Relaxed structures from a DFT study of gaseous SiH3(OMe); name: methoxysilane

They can include metastable forms and fragments. An ion may have rearranged or come apart. Learned potentials proposed many of the starting structures.

The cation of SiH3(OMe) (1 C, 6 H, 1 O and 1 Si atoms, charge +1, doublet), relaxed in ωB97X-D3(BJ):
9
pbc="F F F"
Si -0.713 0.933 0.896
H -2.122 0.988 0.466
H -0.38 -0.063 1.924
H -0.023 2.231 0.977
C 0.665 -0.883 -0.808
O 0.007 0.305 -0.613
H 0.746 -1.507 0.081
H 1.65 -0.622 -1.255
H 0.171 -1.382 -1.667
